Relaxed structures from a DFT study of one Xe atom in hydrogenated amorphous silicon nitride (SiN:H) with 20% H (modelled as Si44N62H26)

They can include metastable forms, forms that only their symmetry keeps from distorting, and reference structures, such as a clean host or a free molecule. Many lattices were held, and may come from another functional. Learned potentials proposed many of the starting structures, and made any amorphous part.

A cell of the film with one added Xe (26 H, 62 N, 44 Si and 1 Xe atoms), relaxed in r2SCAN+rVV10:
133
Lattice="11.0568 -0.1076 -0.2274 -0.1073 10.9765 0.3192 -0.229 0.3193 11.3428" pbc="T T T"
Si 3.044 9.089 0.377
H 2.952 6.739 0.503
N 1.828 1.222 0.569
N 5.548 1.517 0.783
N 3.583 7.483 0.817
N 4.363 10.068 0.808
N 8.625 0.911 1.038
Si 4.721 3 0.99
N 8.861 4.022 1.049
N 6.072 4.117 1.028
H 1.267 4.456 1.209
Si 0.731 10.855 1.226
N 0.75 3.603 1.428
N 1.804 9.525 1.505
Si 6.971 0.971 1.595
Si 1.91 2.371 1.819
H 10.127 8.836 1.796
Si 10.328 3.939 1.931
N 3.397 3.209 2.05
N 10.971 0.173 2.148
Si 7.44 3.735 2.069
N 10.728 8.074 2.092
H 6.559 6.468 2.293
H 5.067 5.24 2.374
N 6.568 10.354 2.359
Si 9.546 1.075 2.524
Si 3.851 7.176 2.538
Si 4.909 10.011 2.48
H 7.311 9.702 2.575
N 10.637 5.398 2.74
N 7.063 2.154 2.847
Si 1.272 8.598 2.825
N 4.275 5.569 2.936
N 9.915 2.715 3.091
N 2.273 7.261 3.134
Si 10.114 6.965 3.176
N 4.87 8.427 3.225
N 4.457 0.24 3.256
N 1.955 1.514 3.333
Si 3.434 4.189 3.499
N 7.819 4.614 3.502
Si 7.206 6.198 3.591
N 8.525 7.322 3.657
Si 0.931 0.214 3.783
N 8.773 0.395 3.946
Si 3.483 1.393 4.076
H 2.251 7.034 4.123
Si 9.09 3.639 4.327
N 1.261 9.525 4.294
H 5.031 11.032 4.336
Si 7.391 1.442 4.435
N 1.926 4.526 4.352
N 4.218 2.993 4.537
Si 0.43 5.375 4.466
N 0.221 7.053 4.845
Si 5.613 8.259 4.834
N 6.092 6.61 4.918
H 1.852 3.741 5.006
N 10.244 4.544 5.225
Si 8.508 7.995 5.255
N 0.313 0.455 5.414
N 8.176 2.643 5.362
N 7.113 9.023 5.372
N 9.888 8.982 5.488
Si 9.638 10.691 5.548
N 3.132 0.648 5.596
N 6.155 0.632 5.551
Si 0.49 8.589 5.617
H 3.587 8.922 5.8
Si 4.7 3.711 6.073
H 3.791 4.86 6.135
N 4.575 8.837 6.053
N 8.347 6.552 6.24
Si 4.579 0.889 6.541
N 6.275 4.363 6.457
Si 6.689 6.071 6.489
Si 9.605 5.443 6.565
Si 7.024 10.28 6.551
Si 1.603 10.936 6.71
Si 7.584 3.303 6.824
N 8.623 10.858 6.914
N 1.443 9.13 7.068
N 4.458 2.46 7.268
N 10.835 6.249 7.413
N 8.764 4.313 7.543
H 0.735 6.082 7.456
Xe 1.122 3.514 7.694
N 7.379 1.947 7.833
Si 4.757 9.173 7.755
Si 8.805 0.935 7.922
H 10.068 1.688 7.895
H 3.879 5.517 7.856
N 1.625 0.613 7.963
N 6.187 6.79 8.029
N 6.438 9.698 8.052
N 4.067 10.706 8.077
H 9.35 3.8 8.197
H 0.711 0.651 8.408
N 3.701 8.02 8.528
H 9.131 8.365 8.554
Si 4.552 6.537 8.656
Si 2.015 8.549 8.743
Si 4.189 2.86 8.948
N 9.006 7.471 9.034
H 3.242 3.938 9.136
Si 10.473 6.58 9.056
Si 2.86 11.149 9.218
Si 6.859 2.238 9.434
Si 7.358 7.127 9.393
N 5.671 3.451 9.612
N 0.898 7.533 9.642
Si 6.979 10.192 9.674
N 3.636 1.431 9.839
N 8.55 11.104 9.779
N 6.249 0.611 10.001
N 10.153 5.224 10.117
N 2.369 9.739 10.065
N 8.269 2.865 10.19
N 7.392 5.621 10.283
N 4.665 5.998 10.274
N 6.814 8.578 10.317
H -0.084 4.768 10.572
H 0.909 7.863 10.61
Si 8.66 4.524 10.683
Si 5.885 4.875 10.65
Si 8.985 1.384 10.762
H 10.418 1.689 10.763
Si 4.814 0.748 10.933
H 2.037 1.719 11.008
H 4.44 6.71 10.983
H 3.772 3.612 11.092
H 6.865 8.443 11.328
H 10.634 10.583 11.3

A cell of the film with one added Xe (26 H, 62 N, 44 Si and 1 Xe atoms), relaxed in r2SCAN+rVV10:
133
Lattice="11.0568 -0.1076 -0.2274 -0.1073 10.9765 0.3192 -0.229 0.3193 11.3428" pbc="T T T"
H 10.617 10.429 0.189
Si 3.017 9.118 0.36
H 3.038 6.734 0.476
N 1.753 1.274 0.582
N 5.524 1.554 0.786
N 3.58 7.528 0.827
N 4.31 10.107 0.84
Si 4.703 3.038 0.999
N 6.062 4.141 1.045
N 8.609 0.952 1.062
N 8.857 4.037 1.084
H 1.275 4.54 1.343
Si 0.664 10.919 1.29
N 1.726 9.557 1.441
N 0.756 3.669 1.469
Si 6.947 1.007 1.604
Si 1.894 2.416 1.834
H 10.101 8.843 1.816
Si 10.319 3.966 1.967
N 3.388 3.242 2.066
Si 7.43 3.759 2.095
N 10.718 8.089 2.104
N 10.954 0.215 2.221
H 6.579 6.49 2.3
N 6.561 10.38 2.345
H 5.069 5.284 2.401
Si 3.846 7.216 2.547
H 7.311 9.723 2.514
Si 4.905 10.034 2.484
Si 9.523 1.102 2.554
N 10.637 5.416 2.789
Si 1.257 8.645 2.802
N 7.044 2.18 2.864
N 4.266 5.61 2.951
N 9.907 2.731 3.112
N 2.263 7.313 3.129
N 4.469 0.279 3.239
Si 10.13 6.987 3.206
N 4.879 8.453 3.231
N 1.954 1.554 3.342
Si 3.434 4.224 3.515
N 7.834 4.642 3.524
Si 7.232 6.23 3.597
N 8.542 7.366 3.661
Si 0.935 0.261 3.82
H 5.123 0.077 4.02
N 8.762 0.419 3.973
Si 3.497 1.436 4.052
H 2.231 7.105 4.123
N 1.259 9.562 4.283
Si 7.376 1.466 4.449
Si 9.096 3.646 4.351
N 1.935 4.552 4.389
N 4.232 3.031 4.532
Si 0.436 5.388 4.512
Si 5.646 8.292 4.833
N 6.136 6.649 4.925
N 0.22 7.075 4.891
H 1.858 3.759 5.035
N 10.29 4.486 5.261
Si 8.545 8.017 5.267
N 0.324 0.488 5.448
N 8.152 2.669 5.375
N 7.146 9.044 5.396
N 3.158 0.664 5.549
N 6.144 0.656 5.543
N 9.913 9.019 5.548
Si 0.527 8.633 5.626
Si 9.64 10.734 5.584
H 3.612 8.967 5.774
N 4.6 8.884 6.03
Si 4.681 3.749 6.075
H 3.755 4.884 6.144
N 8.427 6.543 6.225
N 6.253 4.411 6.439
Si 4.573 0.925 6.521
Si 6.744 6.094 6.483
Si 9.649 5.378 6.594
Si 7.025 10.321 6.554
Si 1.647 11.002 6.713
Si 7.534 3.343 6.818
N 8.596 10.95 6.924
N 1.534 9.158 7.054
N 4.433 2.491 7.254
H 0.854 5.665 7.484
N 8.728 4.309 7.555
N -0.066 6.041 7.691
Si 4.768 9.218 7.727
N 7.281 2.008 7.828
N 1.736 0.836 7.898
Si 8.729 1.055 7.917
H 9.996 1.826 7.907
H 3.992 5.492 7.875
N 6.273 6.799 8.03
N 6.429 9.74 8.05
N 4.049 10.735 8.049
H 9.186 7.813 8.116
H 0.886 1.275 8.232
H 9.289 3.793 8.227
N 3.783 8.018 8.488
Si 4.635 6.548 8.651
Si 2.103 8.479 8.721
Si 4.06 2.889 8.919
N 9.106 7.16 8.895
H 2.94 3.845 8.962
Si 10.632 6.346 9.079
Xe 10.567 9.738 9.198
Si 2.861 11.185 9.203
Si 6.747 2.257 9.436
Si 7.452 7.08 9.371
N 8.488 0.326 9.48
N 5.549 3.497 9.598
N 1.137 7.247 9.603
Si 6.943 10.237 9.671
N 3.571 1.463 9.869
N 6.132 0.613 9.986
N 2.454 9.716 10.016
N 8.119 2.921 10.238
N 10.201 5.091 10.197
N 7.388 5.633 10.327
N 4.685 6.054 10.285
N 7.009 8.591 10.276
H 1.25 7.481 10.593
H 10.338 1.821 10.691
Si 8.633 4.523 10.722
Si 5.868 4.895 10.663
Si 8.91 1.48 10.777
H -0.096 4.627 10.801
Si 4.748 0.781 10.957
H 2.019 1.713 11.037
H 4.527 6.806 10.967
H 3.733 3.664 11.113
H 7.144 8.459 11.281

A cell of the film with one added Xe (26 H, 62 N, 44 Si and 1 Xe atoms), relaxed in r2SCAN+rVV10:
133
Lattice="11.0568 -0.1076 -0.2274 -0.1073 10.9765 0.3192 -0.229 0.3193 11.3428" pbc="T T T"
Si 3.035 9.082 0.356
H 2.915 6.741 0.497
N 1.823 1.189 0.575
N 5.534 1.504 0.783
N 3.569 7.471 0.8
N 4.356 10.053 0.793
N 8.604 0.899 1.048
Si 4.706 2.986 0.984
N 6.06 4.099 1.035
N 8.841 4.005 1.087
Si 0.714 10.826 1.213
H 1.269 4.448 1.31
N 0.736 3.586 1.446
N 1.788 9.494 1.486
Si 6.952 0.953 1.602
Si 1.896 2.345 1.816
H 10.112 8.774 1.809
N 3.378 3.194 2.039
Si 10.312 3.905 1.964
N 10.96 0.141 2.139
Si 7.424 3.71 2.098
N 10.727 8.021 2.101
H 6.574 6.419 2.307
H 5.064 5.218 2.377
N 6.561 10.329 2.351
Si 9.535 1.04 2.528
Si 3.843 7.153 2.525
H 7.311 9.677 2.542
Si 4.906 9.979 2.466
N 10.634 5.344 2.8
Si 1.269 8.569 2.811
N 7.045 2.126 2.862
N 4.267 5.548 2.932
N 9.909 2.671 3.11
N 2.264 7.228 3.119
N 4.457 0.214 3.232
Si 10.128 6.921 3.204
N 4.867 8.396 3.22
N 1.949 1.487 3.327
Si 3.43 4.165 3.498
N 7.83 4.574 3.539
Si 7.219 6.159 3.608
N 8.536 7.284 3.668
Si 0.926 0.184 3.77
N 8.765 0.355 3.947
Si 3.485 1.367 4.053
H 2.239 6.997 4.107
N 1.259 9.493 4.283
H 5.026 11.001 4.316
Si 7.39 1.405 4.44
Si 9.109 3.592 4.363
N 1.939 4.491 4.391
N 4.229 2.965 4.512
Si 0.438 5.326 4.523
Si 5.616 8.224 4.835
N 6.102 6.576 4.925
N 0.228 7.012 4.883
H 1.88 3.71 5.053
N 10.289 4.453 5.298
Si 8.52 7.95 5.267
N 0.308 0.43 5.396
N 8.176 2.597 5.38
N 7.12 8.974 5.383
N 6.162 0.584 5.539
N 9.895 8.947 5.496
Si 9.636 10.656 5.548
N 3.148 0.611 5.565
Si 0.5 8.569 5.62
H 3.595 8.91 5.798
Si 4.71 3.675 6.05
H 3.786 4.808 6.139
N 4.579 8.804 6.058
N 8.373 6.496 6.247
Si 4.593 0.846 6.51
N 6.275 4.334 6.453
Si 6.7 6.039 6.495
Si 9.623 5.374 6.614
Si 7.026 10.237 6.554
Si 1.609 10.943 6.686
Si 7.573 3.268 6.832
N 8.62 10.811 6.917
N 1.441 9.141 7.071
N 4.49 2.412 7.227
N 8.737 4.274 7.58
H 0.752 5.87 7.598
N -0.191 6.223 7.725
H 10.065 1.652 7.798
N 7.378 1.913 7.843
H 3.843 5.55 7.802
Si 4.754 9.154 7.762
N 1.657 0.697 7.904
Si 8.807 0.905 7.91
N 6.172 6.771 8.024
N 6.437 9.677 8.061
N 4.067 10.69 8.064
H 9.307 3.737 8.229
H 0.737 0.741 8.333
H 9.046 8.306 8.347
N 3.688 8.019 8.547
Si 4.529 6.526 8.641
Si 2.001 8.565 8.74
Si 4.225 2.838 8.893
H 3.312 3.952 8.935
N 8.962 7.482 8.946
Xe 0.84 3.433 9.092
Si 10.439 6.624 9.087
Si 2.859 11.17 9.189
Si 6.882 2.228 9.447
Si 7.335 7.126 9.386
N 5.684 3.434 9.606
N 0.849 7.604 9.656
Si 6.986 10.183 9.683
N 3.651 1.437 9.82
N 8.56 11.105 9.786
N 6.262 0.601 10.016
N 2.351 9.77 10.045
N 8.293 2.88 10.197
N 10.079 5.413 10.291
N 7.357 5.631 10.299
N 4.627 5.965 10.255
N 6.806 8.57 10.325
Si 5.861 4.862 10.649
H 0.812 8.012 10.593
Si 8.633 4.562 10.731
Si 8.98 1.383 10.78
H 10.413 1.655 10.848
Si 4.814 0.739 10.924
H -0.144 5.087 10.908
H 2.082 1.659 11.034
H 4.386 6.675 10.961
H 3.767 3.601 11.077
H 6.83 8.424 11.335
H 10.627 10.55 11.281

A cell of the film with one added Xe (26 H, 62 N, 44 Si and 1 Xe atoms), relaxed in r2SCAN+rVV10:
133
Lattice="10.9457 0.0126 0.1342 0.0137 10.8447 -0.291 0.1327 -0.2902 11.6509" pbc="T T T"
Si 2.027 7.398 -0.029
N 9.894 9.178 0.016
Si 4.766 0.732 0.087
N 4.483 4.032 0.228
N 3.503 6.425 0.209
N 9.423 6.425 0.324
N 6.492 6.592 0.331
N 0.692 3.275 0.519
Si 6.106 3.335 0.529
Si 7.896 5.657 0.734
H 7.976 10.797 0.685
Si 0.052 1.724 1.02
H 0.256 4.016 1.073
Si 10.148 7.845 1.104
N 5.013 8.702 1.187
N 1.167 0.383 1.271
N 0.953 7.494 1.319
Si 3.863 5.233 1.395
N 4.678 0.568 1.796
Si 5.882 7.356 1.766
H 3.172 2.53 1.855
H 2.048 3.999 2.21
N 5.788 3.204 2.314
H 9.401 7.987 2.343
Si 4.415 9.908 2.287
H 9.045 1.985 2.417
N 7.679 5.223 2.401
H 7.496 8.829 2.358
N 2.7 4.722 2.508
N 5.068 5.952 2.475
N 10.05 2.008 2.609
Si 4.376 2.12 2.556
N 2.775 9.508 2.595
Si 1.479 10.644 2.554
H 8.403 4.558 2.667
Si 1.613 8.167 2.801
N 6.972 8.12 2.884
Si 6.174 4.743 3.108
N 0.405 9.377 3.079
Xe 10.431 5.214 3.819
N 5.19 10.094 3.84
N 1.242 1.159 3.858
N 2.112 6.979 3.997
Si 2.643 5.252 4.132
Si 10.466 1.436 4.197
N 3.949 1.816 4.211
H 9.254 7.603 4.209
Si 6.254 8.826 4.292
N 9.304 0.127 4.465
H 4.747 7.087 4.536
Si 10.355 9.6 4.535
H 2.442 7.511 4.81
Si 2.33 2.074 4.906
N 6.258 4.664 4.863
H 3.873 5.484 4.891
Si 5.134 0.796 4.959
N 6.697 1.53 4.983
N 2.027 3.801 4.99
N 9.62 8.151 4.987
N 5.545 7.456 5.061
N 7.305 9.534 5.427
Si 7.909 0.321 5.512
H 8.794 4.292 5.558
Si 6.734 3.168 5.687
H 1.361 3.971 5.745
N 10.652 1.995 5.848
N 0.276 10.011 5.817
N 8.381 3.437 5.903
Si 6.329 6.174 5.891
H 3.057 9.589 5.958
Si 8.395 8.347 6.161
N 2.102 1.252 6.496
N 7.876 6.743 6.526
H 0.279 9.277 6.52
N 4.7 0.768 6.596
Si 0.468 0.746 6.71
Si 9.338 2.405 6.835
H 5.386 8.893 6.836
Si 3.217 0.028 6.96
H 9.906 5.232 7.024
N 8.419 0.904 7.062
H 2.871 6.487 7.22
N 6.011 3.176 7.3
N 5.549 5.921 7.391
N 8.916 9.053 7.613
Si 8.84 5.91 7.799
N 5.202 8.722 7.821
Si 5.205 1.798 7.916
H 9.88 3.052 8.018
H 0.981 5.332 8.017
N 3.071 6.683 8.204
Si 8.992 -0.149 8.344
Si 6.198 4.627 8.292
Si 4.742 7.161 8.338
N 10.59 0.528 8.41
H 8.523 8.562 8.419
H 7.712 2.401 8.47
N 3.326 -0.157 8.666
N 6.052 0.587 8.795
N 7.867 4.853 8.757
H 10.22 7.58 8.797
Si 5 10.115 8.784
N 4.054 2.404 9.107
Si 1.929 5.739 9.076
N 9.655 6.777 9.063
H 1.512 9.554 9.21
N 7.995 2.313 9.44
Si 2.926 1.235 9.627
N 1.337 1.914 9.724
N 5.286 4.727 9.716
N 8.34 10.547 9.725
Si 0.205 0.662 9.865
Si 7.141 0.976 10.049
Si 8.557 3.781 10.017
N 2.359 4.332 10.015
N 5.055 7.346 10.015
N 1.06 10.066 9.965
Si 3.988 3.74 10.176
N 10.313 4.213 10.159
N 1.06 6.581 10.348
Si 10.363 5.962 10.429
Si 0.933 3.4 10.474
N 5.277 9.904 10.489
Si 5.264 5.96 10.926
H 10.841 8.966 11.03
N 3.282 0.715 11.217
Si 4.597 8.521 11.178
N 2.875 8.679 11.304
Si 2.161 10.253 11.287
Si 9.132 10.323 11.281
N 10.186 0.883 11.448
N 6.228 1.502 11.432
N 7.737 3.866 11.576

A cell of the film with one added Xe (26 H, 62 N, 44 Si and 1 Xe atoms), relaxed in r2SCAN+rVV10:
133
Lattice="10.9457 0.0126 0.1342 0.0137 10.8447 -0.291 0.1327 -0.2902 11.6509" pbc="T T T"
N 7.653 4.162 0.048
Si 2.065 7.425 -0.005
N 9.879 9.203 0.007
Si 4.747 0.779 0.12
N 3.578 6.483 0.241
N 4.526 4.036 0.332
N 9.46 6.443 0.402
N 0.93 3.073 0.546
N 6.535 6.571 0.467
H 1.901 2.714 0.58
Si 6.148 3.35 0.612
H 7.978 10.829 0.689
Si 7.963 5.662 0.869
Si 0.026 1.689 1.055
Si 10.156 7.899 1.122
N 5.042 8.735 1.249
N 1.141 0.351 1.295
N 0.956 7.591 1.306
Si 3.821 5.262 1.44
H 1.779 4.165 1.629
N 4.669 0.615 1.83
Si 5.867 7.356 1.858
H 3.219 2.652 1.979
N 2.414 4.748 2.206
Si 4.433 9.953 2.332
H 9.012 2.079 2.422
N 5.859 3.219 2.395
H 9.409 8.066 2.361
H 7.47 8.823 2.454
N 10.018 2.078 2.608
Si 4.424 2.165 2.615
N 7.753 5.307 2.562
N 5.035 5.929 2.559
N 2.791 9.565 2.628
Si 1.486 10.691 2.593
Si 1.632 8.227 2.78
H 8.58 4.951 3.04
N 6.933 8.13 2.986
N 0.423 9.425 3.115
Si 6.206 4.767 3.186
H 0.215 5.222 3.557
Si 1.703 5.193 3.668
N 2.18 6.917 3.767
N 1.224 1.238 3.851
N 5.186 10.142 3.895
Si 10.437 1.518 4.196
N 3.95 1.858 4.249
H 9.306 7.575 4.206
N 9.264 0.204 4.447
Si 6.225 8.861 4.379
H 4.867 7.012 4.487
Si 10.312 9.675 4.512
H 2.746 7.234 4.55
Si 2.322 2.171 4.876
N 2.036 3.934 4.893
N 6.213 4.71 4.939
N 9.568 8.225 4.943
Si 5.128 0.847 5.008
N 6.683 1.588 5.026
N 5.515 7.468 5.144
Si 7.893 0.374 5.532
H 8.816 4.342 5.487
N 7.288 9.585 5.489
Si 6.728 3.222 5.739
H 1.446 4.102 5.715
N 10.628 2.112 5.834
N 0.191 10.162 5.795
N 8.375 3.535 5.908
H 3.014 9.716 5.939
Si 6.358 6.207 5.97
Si 8.399 8.381 6.176
N 2.084 1.377 6.487
N 4.688 0.836 6.639
N 7.925 6.77 6.576
Xe 1.064 7.3 6.62
Si 0.444 0.871 6.702
H 11.017 9.524 6.695
Si 9.319 2.487 6.837
H 5.068 8.834 6.871
Si 3.183 0.136 6.969
N 8.412 0.974 7.075
H 9.911 5.211 7.099
N 6.059 3.201 7.371
H 3.275 5.889 7.517
N 5.648 5.939 7.492
N 8.955 9.095 7.616
Si 8.871 5.918 7.875
N 5.094 8.709 7.88
Si 5.227 1.83 7.964
H 9.852 3.089 8.049
H 1.11 5.035 8.231
Si 8.985 -0.1 8.348
N 10.579 0.577 8.41
Si 6.263 4.629 8.389
N 3.277 6.361 8.427
H 8.597 8.593 8.431
H 7.763 2.423 8.541
Si 4.823 7.131 8.472
N 3.304 -0.099 8.672
N 6.047 0.594 8.827
Si 4.964 10.138 8.81
N 7.923 4.855 8.854
H 10.258 7.563 8.92
N 4.085 2.446 9.156
N 9.686 6.757 9.157
H 1.521 9.6 9.21
Si 2.012 5.595 9.255
N 7.994 2.332 9.523
Si 2.923 1.286 9.633
N 1.336 1.942 9.634
N 8.334 10.562 9.729
N 5.366 4.721 9.828
Si 0.212 0.691 9.857
N 1.057 10.088 9.974
Si 7.13 0.984 10.09
Si 8.587 3.776 10.13
N 5.229 7.388 10.11
Si 4.065 3.73 10.294
N 10.35 4.173 10.309
N 2.419 4.263 10.269
N 1.108 6.552 10.392
Si 10.405 5.936 10.52
N 5.252 9.954 10.52
Si 0.963 3.345 10.553
Si 5.346 5.983 11.013
H 10.828 8.987 11.024
N 3.254 0.768 11.245
Si 4.647 8.545 11.234
N 2.913 8.7 11.301
Si 2.156 10.261 11.302
Si 9.126 10.349 11.278
N 10.183 0.915 11.45
N 6.227 1.53 11.474

A cell of the film with one added Xe (26 H, 62 N, 44 Si and 1 Xe atoms), relaxed in r2SCAN+rVV10:
133
Lattice="10.9457 0.0126 0.1342 0.0137 10.8447 -0.291 0.1327 -0.2902 11.6509" pbc="T T T"
Si 2.045 7.414 -0.053
Si 4.825 0.774 0.093
N 4.543 4.113 0.244
N 3.536 6.492 0.227
N 9.412 6.571 0.215
N 6.489 6.568 0.352
H 2.019 2.788 0.54
N 1.038 3.113 0.483
Si 6.148 3.391 0.543
Si 7.939 5.708 0.739
N 9.34 9.476 0.9
H 7.925 0.626 1.012
Si 0.137 1.739 1.054
Si 10.093 7.873 1.245
N 5.028 8.711 1.171
N 1.197 0.35 1.299
N 0.938 7.584 1.259
Si 3.811 5.275 1.411
H 1.77 4.244 1.621
N 4.713 0.587 1.803
Si 5.861 7.336 1.767
H 9.169 9.886 1.83
H 3.265 2.66 1.937
N 2.417 4.787 2.228
N 5.878 3.221 2.316
H 7.492 8.773 2.317
Si 4.445 9.908 2.276
H 9.143 2.216 2.431
N 7.755 5.32 2.435
N 5.044 5.922 2.496
Si 4.462 2.146 2.573
N 10.136 2.077 2.631
H 9.557 7.53 2.563
N 2.804 9.479 2.593
Si 1.514 10.617 2.588
Si 1.617 8.149 2.777
N 6.956 8.094 2.872
H 8.601 5.11 2.96
Si 6.227 4.766 3.106
N 0.435 9.357 3.127
H 0.18 4.992 3.533
Si 1.66 5.11 3.705
N 5.207 10.084 3.827
N 1.293 1.148 3.865
N 1.966 6.863 3.92
Si 10.519 1.445 4.207
N 4 1.827 4.208
Si 6.261 8.805 4.272
H 9.579 7.407 4.436
N 9.371 0.111 4.468
H 4.697 7.107 4.562
Si 10.421 9.59 4.607
Si 5.18 0.786 4.93
N 6.738 1.516 4.926
Si 2.38 2.098 4.883
N 2.058 3.854 4.91
N 6.251 4.659 4.853
H 2.045 7.242 4.866
N 5.524 7.45 5.062
N 9.738 8.132 5.132
H 8.868 4.198 5.334
N 7.353 9.514 5.36
Si 7.941 0.312 5.482
Si 6.756 3.153 5.647
H 1.48 4.001 5.747
N 8.417 3.421 5.796
N 10.694 2.009 5.855
Si 6.324 6.162 5.871
H 3.1 9.611 5.893
N 0.333 10.04 5.88
Si 8.39 8.332 6.171
N 2.156 1.278 6.486
N 7.89 6.705 6.462
N 4.766 0.766 6.559
H 0.303 9.324 6.6
Si 0.507 0.79 6.744
H 9.884 5.134 6.689
Si 9.347 2.414 6.794
H 5.42 8.873 6.836
Si 3.284 0.034 6.919
N 8.429 0.922 7.032
H 2.963 6.415 7.226
N 6.07 3.153 7.279
N 5.578 5.9 7.385
Si 8.897 5.739 7.619
N 8.716 9.107 7.646
N 5.312 8.7 7.832
Si 5.232 1.778 7.902
H 9.854 3.088 7.983
H 1.194 5.121 8.016
N 3.131 6.665 8.204
Si 6.239 4.606 8.274
H 10.76 6.798 8.322
Si 4.806 7.153 8.344
Si 8.916 -0.098 8.384
N 10.547 0.542 8.431
H 8.283 8.602 8.418
H 7.711 2.467 8.479
N 3.47 -0.168 8.601
N 7.919 4.826 8.717
N 6.13 0.589 8.77
N 9.96 6.37 8.784
Si 5.085 10.115 8.766
N 4.079 2.341 9.093
Si 2.081 5.63 9.09
H 1.737 9.819 9.189
N 8.035 2.329 9.432
N 1.349 2.083 9.502
Si 2.866 1.145 9.612
N 5.351 4.689 9.71
Si 0.235 0.852 9.827
N 1.536 10.587 9.816
Si 8.601 3.779 10.041
N 5.101 7.326 10.021
Xe 10.542 8.736 9.965
N 8.289 -0.218 10.135
Si 7.134 1.04 10.063
N 2.506 4.306 10.105
Si 4.09 3.656 10.176
N 10.357 4.122 10.324
Si 10.454 5.861 10.412
N 1.16 6.411 10.351
Si 1.037 3.414 10.483
N 5.289 9.93 10.49
Si 5.268 5.919 10.941
Si 4.619 8.522 11.159
N 2.877 8.717 11.245
N 3.37 0.856 11.272
Si 2.296 10.356 11.339
N 6.228 1.582 11.417
N 10.275 0.959 11.461
N 7.782 3.904 11.591
Si 9.039 -0.276 11.738

A cell of the film with one added Xe (26 H, 62 N, 44 Si and 1 Xe atoms), relaxed in r2SCAN+rVV10:
133
Lattice="11.3956 -0.1484 0.1518 -0.1483 11.091 -0.0746 0.1514 -0.0749 10.7624" pbc="T T T"
N 1.53 4.74 0.129
N 7.668 5.651 0.186
Si 8.663 2.431 0.323
N 5.629 3.964 0.439
N 1.59 10.494 0.36
N 9.864 1.222 0.547
Si 3.833 7.226 0.531
N 6.027 10.248 0.459
H 2.597 10.466 0.516
Si 11.05 2.419 0.731
N 9.794 3.672 0.861
Si 6.668 6.894 0.94
N 7.28 1.717 1.027
H 3.635 5.913 1.147
N 0.717 7.416 1.091
Si 7.549 9.735 1.112
Si 0.717 9.262 1.254
N 10.549 9.876 1.334
Si 8.828 4.999 1.421
N 3.292 3.075 1.451
H 3.516 8.294 1.509
Si 1.715 3.871 1.6
N 7.623 8.126 1.682
N 0.715 2.441 1.882
Si 6.009 4.426 2.132
N 9.64 6.276 2.234
N 5.822 6.124 2.254
Si -0.025 6.43 2.343
H 5.102 0.272 2.357
N 8.07 10.778 2.433
N 7.728 4.243 2.557
N 0.64 4.85 2.57
Si 7.229 1.183 2.69
N 5.421 1.159 2.758
Si 4.101 2.318 2.849
Si 9.77 10.366 2.813
N 1.264 9.264 2.87
Si 8.693 7.585 2.98
H 1.636 10.171 3.127
Si 0.941 1.617 3.318
N 5.023 3.711 3.416
H 5.294 8.194 3.466
N 2.699 1.579 3.593
N 9.772 8.807 3.569
N 11.224 0.162 3.726
Si 5.868 6.919 3.807
N 0.17 7.041 3.916
Si 0.014 8.705 3.931
N 7.9 2.034 4.083
Si 0.141 4.199 4.116
Si 8.198 3.803 4.171
N 7.551 7.147 4.208
Xe 4.198 10.066 4.486
H 2.895 1.294 4.556
N 0.386 2.587 4.613
N 9.83 4.379 4.786
Si 5.287 4.377 5
N 1.438 4.923 5.021
N 4.881 6.115 5.065
H 7.894 6.723 5.067
N 6.996 4.405 5.287
Si 1.005 6.516 5.291
Si 10.861 10.902 5.344
N 9.312 0.037 5.435
N 0.204 9.459 5.462
Si 8.031 1.207 5.622
N 2.31 7.545 5.622
H 6.956 10.179 5.629
H 1.821 4.46 5.843
H 8.814 10.41 5.997
N 6.951 -0.031 6.196
Si 0.547 2.427 6.305
H 5.006 2.474 6.312
N 4.625 3.426 6.308
Si 3.77 6.785 6.265
Si 1.663 9.014 6.362
Si 10.148 4.91 6.473
H 2.471 10.213 6.477
N 0.2 0.764 6.67
N 11.192 6.32 6.703
H 1.953 2.62 6.759
N 7.814 2.451 6.883
H 4.313 0.035 6.966
Si 7.345 4.137 6.966
H 9.679 9.095 7.113
N 10.984 3.532 7.161
N 8.689 5.159 7.306
N 3.487 5.474 7.388
N 4.148 8.054 7.388
H 5.126 8.272 7.595
N 4.871 0.4 7.735
N 9.276 9.819 7.712
Si 6.29 10.869 7.738
Si 4.49 4.171 7.893
H 8.548 6.003 7.856
H 2.381 1.141 7.993
H 11.422 3.863 8.025
Si 0.085 7.335 8.034
N 1.461 8.42 7.99
Si 10.554 0.035 8.124
H 10.241 2.258 8.22
H 3.098 5.903 8.233
H 1.491 4.202 8.335
N 6.206 4.439 8.338
N 9.715 1.421 8.512
Si 8.138 1.949 8.492
H 10.314 7.979 8.479
N 6.543 9.297 8.519
Si 3.054 8.349 8.726
N 2.5 0.479 8.754
H 8.382 7.623 8.939
Si 8.242 9.095 8.891
N 7.113 0.748 9.069
Si 4.069 0.202 9.218
N 3.68 3.457 9.294
N 0.258 6.234 9.302
N 11.188 10.59 9.464
Si 1.955 3.581 9.558
N 3.985 9.592 9.593
N 8.135 3.148 9.693
H 10.814 5.567 9.718
Si 1.333 0.441 9.941
Si 6.956 4.353 9.977
N 2.861 7.13 9.951
Si 5.58 9.085 9.992
N 0.996 2.203 10.058
N 8.638 9.802 10.403
N 4.806 1.217 10.456
Si 1.413 6.365 10.531
Si 6.451 0.731 10.69
N 5.6 7.483 10.657
Si 4.427 2.9 10.773
Si 10.08 10.597 10.753
